Relaxed crystal structures

Gd2CrO4 (Cmce), relaxed in r2SCAN+U:
{"group": "Cmce", "cell": {"a": 11.967, "b": 5.583, "c": 5.58}, "sites": [["Gd", "8d", 0.3466, 0, 0], ["Cr", "4a", 0, 0, 0], ["O", "8f", 0, 0.2943, 0.2061], ["O", "8e", 0.25, 0.2402, 0.25]]}

Gd3CrO6 (R-3), relaxed in r2SCAN+U:
{"group": "R-3", "cell": {"a": 9.49, "c": 10.766}, "sites": [["Gd", "18f", 0.0422, 0.2675, 0.2015], ["Cr", "3a", 0, 0, 0], ["Cr", "3b", 0, 0, 0.5], ["O", "18f", 0.029, 0.2001, 0.4037], ["O", "18f", 0.1827, 0.155, 0.1114]]}

Gd3CrO5Te (P4mm), relaxed in r2SCAN+U:
{"group": "P4mm", "cell": {"a": 3.889, "c": 10.681}, "sites": [["Cr", "1a", 0, 0, 0], ["O", "2c", 0.5, 0, 0.9919], ["O", "1a", 0, 0, 0.1711], ["Gd", "1b", 0.5, 0.5, 0.1497], ["Te", "1b", 0.5, 0.5, 0.4285], ["Gd", "1a", 0, 0, 0.5896], ["O", "2c", 0.5, 0, 0.7103], ["Gd", "1b", 0.5, 0.5, 0.8092]]}

Gd5Cr3O12 (P-1), relaxed in r2SCAN+U:
{"group": "P-1", "cell": {"a": 5.402, "b": 5.694, "c": 7.906, "alpha": 90.8, "beta": 89.39, "gamma": 90.01}, "sites": [["Gd", "1d", 0.5, 0, 0], ["Cr", "1c", 0, 0.5, 0], ["Cr", "1f", 0.5, 0, 0.5], ["Cr", "1g", 0, 0.5, 0.5], ["Gd", "2i", 0.9833, 0.0671, 0.2625], ["Gd", "2i", 0.5238, 0.5602, 0.2636], ["O", "2i", 0.1162, 0.4569, 0.2533], ["O", "2i", 0.3855, 0.9548, 0.2697], ["O", "2i", 0.7076, 0.3223, 0.0705], ["O", "2i", 0.8324, 0.7936, 0.0704], ["O", "2i", 0.7002, 0.2988, 0.4459], ["O", "2i", 0.8029, 0.7969, 0.4488]]}

GdCrO3 (Cmcm), relaxed in r2SCAN+U:
{"group": "Cmcm", "cell": {"a": 3.113, "b": 9.73, "c": 7.305}, "sites": [["Gd", "4c", 0, 0.2551, 0.25], ["Cr", "4a", 0, 0, 0], ["O", "4c", 0, 0.9253, 0.25], ["O", "8f", 0, 0.6319, 0.447]]}

GdCrO3 (Imma), relaxed in r2SCAN+U:
{"group": "Imma", "cell": {"a": 5.366, "b": 7.667, "c": 5.432}, "sites": [["Gd", "4e", 0, 0.25, 0.4825], ["Cr", "4a", 0, 0, 0], ["O", "4e", 0, 0.25, 0.8992], ["O", "8g", 0.25, 0.0577, 0.25]]}

GdCrO3 (Pnma), relaxed in PBE+U:
{"group": "Pbnm", "cell": {"a": 5.358, "b": 5.599, "c": 7.688}, "sites": [["Gd", "4c", 0.9836, 0.0612, 0.25], ["Cr", "4b", 0.5, 0, 0], ["O", "4c", 0.1031, 0.465, 0.25], ["O", "8d", 0.6974, 0.2995, 0.0535]]}
